Relaxed structures: P-6m2 GaSe(0001) on R-3m NaScO2(0001)

3 cells of GaSe(0001) on 4 of NaScO2(0001), with [1-100] along [1-210]; the film is strained by −3.1% and −3.1% in the plane and +1.9% along its normal. The learned potential PET-MAD placed the film on the substrate, for up to three pairs of terminations. DFT then relaxed up to 6 Å on each side of the interface, with the rest of the substrate held and the rest of the film rigid, and the same atoms of each slab alone.

The interface (24 Ga, 16 Na, 32 O, 16 Sc and 24 Se atoms), relaxed in r2SCAN+rVV10:
112
Lattice="-6.31 0 0 3.155 -5.4646 0 0 0 67.2" pbc="T T F"
Na -1.631 -4.588 7.199
Na -3.209 -1.856 7.199
O -1.618 -2.756 8.501
O -3.195 -0.024 8.501
O -3.124 -5.447 8.598
O -4.701 -2.714 8.598
Sc 0.023 -3.63 9.563
Sc -1.555 -0.897 9.563
Sc -3.17 -3.65 9.687
Sc -4.748 -0.918 9.687
O 1.558 -4.566 10.724
O -1.558 -4.544 10.749
O -3.135 -1.811 10.749
O -0.02 -1.834 10.724
Na 0.009 -5.462 12.274
Na -1.569 -2.729 12.274
Na 1.569 -2.738 12.293
Na -0.008 -0.005 12.293
O -3.155 -3.643 13.861
O 0 -3.643 13.861
O -4.732 -0.911 13.861
O -1.577 -0.911 13.861
Sc -1.577 -4.554 14.971
Sc 1.577 -4.554 14.971
Sc -3.155 -1.821 14.971
Sc 0 -1.821 14.971
O -1.577 -2.732 16.081
O 1.578 -2.732 16.081
O -3.155 0 16.081
O 0 0 16.081
Na -3.155 -3.643 17.648
Na 0 -3.643 17.648
Na -4.732 -0.911 17.648
Na -1.577 -0.911 17.648
O -1.577 -4.554 19.215
O 1.577 -4.554 19.215
O -3.155 -1.821 19.215
O 0 -1.821 19.215
Sc -1.577 -2.732 20.325
Sc 1.577 -2.732 20.325
Sc -3.155 0 20.325
Sc 0 0 20.325
O -3.155 -3.643 21.435
O 0 -3.643 21.435
O -4.732 -0.911 21.435
O -1.577 -0.911 21.435
Na -1.588 -4.564 23.025
Na 1.589 -4.551 23.006
Na -3.165 -1.832 23.025
Na 0.011 -1.82 23.006
O -3.132 -5.459 24.603
O -1.596 -2.752 24.57
O -4.711 -2.728 24.604
O -3.175 -0.017 24.57
Sc 0.013 -3.643 25.636
Sc -1.565 -0.911 25.633
Sc -3.18 -3.664 25.765
Sc -4.756 -0.933 25.764
O 1.544 -4.583 26.731
O -0.034 -1.848 26.73
O -1.536 -4.538 26.829
O -3.112 -1.806 26.817
Na 0.055 -5.446 28.115
Na -1.519 -2.708 28.113
Se -2.864 -5.356 30.579
Se 0.299 -3.54 30.661
Se -2.859 -1.722 30.712
Ga 1.386 -5.354 31.877
Ga -1.806 -3.589 31.881
Ga -5 -1.68 31.863
Ga 1.353 -5.359 34.3
Ga -1.807 -3.546 34.301
Ga -4.967 -1.715 34.293
Se -2.859 -5.362 35.503
Se 0.296 -3.541 35.503
Se -2.859 -1.719 35.503
Se 1.353 -5.361 38.824
Se -1.802 -3.539 38.824
Se -4.957 -1.718 38.824
Ga -0.751 -5.361 40.032
Ga -3.906 -3.539 40.032
Ga -0.751 -1.718 40.032
Ga -0.752 -5.362 42.459
Ga -3.907 -3.54 42.459
Ga -0.752 -1.719 42.459
Se 1.351 -5.361 43.668
Se -1.804 -3.539 43.668
Se -4.959 -1.718 43.668
Se -2.852 -5.36 46.99
Se 0.304 -3.539 46.99
Se -2.852 -1.717 46.99
Ga 1.355 -5.361 48.198
Ga -1.8 -3.539 48.198
Ga -4.955 -1.717 48.198
Ga 1.349 -5.363 50.625
Ga -1.806 -3.541 50.625
Ga -4.961 -1.72 50.625
Se -2.859 -5.362 51.833
Se 0.296 -3.541 51.833
Se -2.859 -1.719 51.833
Se 1.353 -5.361 55.154
Se -1.802 -3.539 55.154
Se -4.957 -1.718 55.154
Ga -0.75 -5.361 56.366
Ga -3.905 -3.54 56.366
Ga -0.75 -1.718 56.366
Ga -0.759 -5.362 58.8
Ga -3.914 -3.54 58.8
Ga -0.759 -1.719 58.8
Se 1.345 -5.361 60.01
Se -1.81 -3.539 60.01
Se -4.965 -1.717 60.01

The strained slab of P-6m2 GaSe(0001) alone (24 Ga and 24 Se atoms), relaxed in r2SCAN+rVV10:
48
Lattice="-6.31 0 0 3.155 -5.4646 0 0 0 43.2" pbc="T T F"
Se -2.858 -5.372 6.92
Se 0.297 -3.551 6.92
Se -2.856 -1.729 6.92
Ga 1.349 -5.373 8.131
Ga -1.806 -3.552 8.131
Ga -4.961 -1.731 8.13
Ga 1.357 -5.374 10.563
Ga -1.798 -3.552 10.563
Ga -4.952 -1.731 10.562
Se -2.85 -5.372 11.773
Se 0.306 -3.551 11.773
Se -2.849 -1.729 11.773
Se 1.362 -5.371 15.094
Se -1.793 -3.549 15.094
Se -4.948 -1.728 15.094
Ga -0.742 -5.371 16.302
Ga -3.897 -3.55 16.302
Ga -0.742 -1.728 16.302
Ga -0.743 -5.372 18.729
Ga -3.898 -3.551 18.729
Ga -0.743 -1.729 18.729
Se 1.361 -5.371 19.938
Se -1.795 -3.55 19.938
Se -4.949 -1.728 19.938
Se -2.842 -5.371 23.26
Se 0.313 -3.549 23.26
Se -2.842 -1.728 23.26
Ga 1.364 -5.371 24.468
Ga -1.791 -3.549 24.468
Ga -4.946 -1.728 24.468
Ga 1.358 -5.373 26.895
Ga -1.797 -3.551 26.895
Ga -4.952 -1.73 26.895
Se -2.85 -5.372 28.103
Se 0.306 -3.551 28.103
Se -2.849 -1.729 28.103
Se 1.362 -5.371 31.424
Se -1.793 -3.549 31.424
Se -4.948 -1.728 31.424
Ga -0.741 -5.372 32.636
Ga -3.896 -3.55 32.636
Ga -0.741 -1.728 32.636
Ga -0.75 -5.372 35.07
Ga -3.905 -3.551 35.07
Ga -0.75 -1.729 35.07
Se 1.354 -5.371 36.28
Se -1.801 -3.549 36.28
Se -4.956 -1.728 36.28

The interface (24 Ga, 16 Na, 32 O, 16 Sc and 24 Se atoms), relaxed in r2SCAN+rVV10:
112
Lattice="-6.31 0 0 3.155 -5.4646 0 0 0 67.2" pbc="T T F"
Na -1.631 -4.588 7.199
Na -3.209 -1.856 7.199
O -1.618 -2.756 8.501
O -3.195 -0.024 8.501
O -3.124 -5.447 8.598
O -4.701 -2.714 8.598
Sc 0.023 -3.63 9.563
Sc -1.555 -0.897 9.563
Sc -3.17 -3.65 9.687
Sc -4.748 -0.918 9.687
O 1.558 -4.566 10.724
O -1.558 -4.544 10.749
O -3.135 -1.811 10.749
O -0.02 -1.834 10.724
Na 0.009 -5.462 12.274
Na -1.569 -2.729 12.274
Na 1.569 -2.738 12.293
Na -0.008 -0.005 12.293
O -3.155 -3.643 13.861
O 0 -3.643 13.861
O -4.732 -0.911 13.861
O -1.577 -0.911 13.861
Sc -1.577 -4.554 14.971
Sc 1.577 -4.554 14.971
Sc -3.155 -1.821 14.971
Sc 0 -1.821 14.971
O -1.577 -2.732 16.081
O 1.578 -2.732 16.081
O -3.155 0 16.081
O 0 0 16.081
Na -3.155 -3.643 17.648
Na 0 -3.643 17.648
Na -4.732 -0.911 17.648
Na -1.577 -0.911 17.648
O -1.577 -4.554 19.215
O 1.577 -4.554 19.215
O -3.155 -1.821 19.215
O 0 -1.821 19.215
Sc -1.577 -2.732 20.325
Sc 1.577 -2.732 20.325
Sc -3.155 0 20.325
Sc 0 0 20.325
O -3.155 -3.643 21.434
O 0 -3.643 21.434
O -4.732 -0.911 21.434
O -1.577 -0.911 21.434
Na -1.589 -4.563 23.025
Na 1.587 -4.551 23.006
Na -3.167 -1.83 23.025
Na 0.009 -1.818 23.006
O -3.137 -5.458 24.604
O -4.713 -2.725 24.603
O -1.6 -2.748 24.57
O -3.176 -0.018 24.571
Sc 0.009 -3.642 25.633
Sc -1.567 -0.909 25.636
Sc -3.182 -3.663 25.764
Sc -4.76 -0.93 25.765
O 1.54 -4.578 26.73
O -0.037 -1.849 26.731
O -1.538 -4.535 26.817
O -3.116 -1.803 26.828
Na 0.054 -5.438 28.113
Na -1.526 -2.71 28.114
Se -4.515 -2.643 30.58
Se -1.356 -4.472 30.708
Se -1.356 -0.827 30.67
Ga -3.495 -4.43 31.866
Ga -0.265 -2.644 31.881
Ga -3.464 -0.874 31.883
Ga -3.465 -4.463 34.294
Ga -0.3 -2.644 34.301
Ga -3.461 -0.829 34.303
Se -1.357 -4.467 35.504
Se -4.512 -2.645 35.504
Se -1.357 -0.824 35.504
Se 0.75 -4.466 38.826
Se -2.405 -2.645 38.826
Se -5.56 -0.823 38.826
Ga -1.354 -4.466 40.034
Ga -4.509 -2.645 40.034
Ga -1.354 -0.823 40.034
Ga -1.36 -4.469 42.462
Ga -4.515 -2.647 42.462
Ga -1.36 -0.826 42.462
Se 0.743 -4.468 43.67
Se -2.412 -2.647 43.67
Se -5.567 -0.825 43.67
Se -1.356 -4.467 46.99
Se -4.511 -2.645 46.99
Se -1.356 -0.824 46.99
Ga -3.46 -4.467 48.199
Ga -0.305 -2.645 48.199
Ga -3.46 -0.824 48.199
Ga -3.46 -4.468 50.626
Ga -0.305 -2.646 50.626
Ga -3.46 -0.825 50.626
Se -1.357 -4.467 51.835
Se -4.512 -2.645 51.835
Se -1.357 -0.824 51.835
Se 0.75 -4.466 55.157
Se -2.405 -2.645 55.157
Se -5.56 -0.823 55.157
Ga -1.353 -4.467 56.366
Ga -4.508 -2.645 56.366
Ga -1.353 -0.824 56.366
Ga -1.362 -4.467 58.799
Ga -4.517 -2.646 58.799
Ga -1.362 -0.824 58.799
Se 0.742 -4.466 60.01
Se -2.413 -2.645 60.01
Se -5.568 -0.823 60.01

The strained slab of P-6m2 GaSe(0001) alone (24 Ga and 24 Se atoms), relaxed in r2SCAN+rVV10:
48
Lattice="-6.31 0 0 3.155 -5.4646 0 0 0 43.2" pbc="T T F"
Se -1.358 -4.475 6.92
Se -4.513 -2.654 6.92
Se -1.358 -0.832 6.919
Ga -3.462 -4.475 8.131
Ga -0.308 -2.654 8.13
Ga -3.462 -0.833 8.13
Ga -3.455 -4.476 10.564
Ga -0.3 -2.654 10.565
Ga -3.454 -0.831 10.563
Se -1.352 -4.474 11.775
Se -4.507 -2.652 11.775
Se -1.352 -0.831 11.775
Se 0.755 -4.473 15.097
Se -2.4 -2.652 15.097
Se -5.555 -0.83 15.097
Ga -1.349 -4.474 16.305
Ga -4.504 -2.652 16.305
Ga -1.349 -0.831 16.305
Ga -1.355 -4.476 18.733
Ga -4.51 -2.654 18.733
Ga -1.355 -0.833 18.733
Se 0.748 -4.475 19.941
Se -2.407 -2.654 19.941
Se -5.562 -0.832 19.941
Se -1.351 -4.474 23.262
Se -4.506 -2.652 23.262
Se -1.351 -0.831 23.262
Ga -3.454 -4.474 24.47
Ga -0.299 -2.652 24.47
Ga -3.454 -0.831 24.47
Ga -3.455 -4.475 26.897
Ga -0.3 -2.653 26.897
Ga -3.455 -0.832 26.897
Se -1.352 -4.474 28.106
Se -4.507 -2.652 28.106
Se -1.352 -0.831 28.106
Se 0.755 -4.473 31.428
Se -2.4 -2.652 31.428
Se -5.555 -0.83 31.428
Ga -1.348 -4.474 32.637
Ga -4.503 -2.652 32.637
Ga -1.348 -0.831 32.637
Ga -1.356 -4.474 35.07
Ga -4.511 -2.653 35.07
Ga -1.356 -0.831 35.07
Se 0.748 -4.473 36.281
Se -2.407 -2.652 36.281
Se -5.562 -0.83 36.281
